Relaxed crystal structures

Sc2SeS (P4/mmm), relaxed in r2SCAN:
{"group": "P4/mmm", "cell": {"a": 3.775, "c": 5.342}, "sites": [["Sc", "1c", 0.5, 0.5, 0], ["Sc", "1b", 0, 0, 0.5], ["S", "1a", 0, 0, 0], ["Se", "1d", 0.5, 0.5, 0.5]]}

Sc2OsSn (Fm-3m), relaxed in r2SCAN:
{"group": "Fm-3m", "cell": {"a": 6.707}, "sites": [["Sc", "8c", 0.25, 0.25, 0.25], ["Os", "4a", 0, 0, 0], ["Sn", "4b", 0.5, 0.5, 0.5]]}
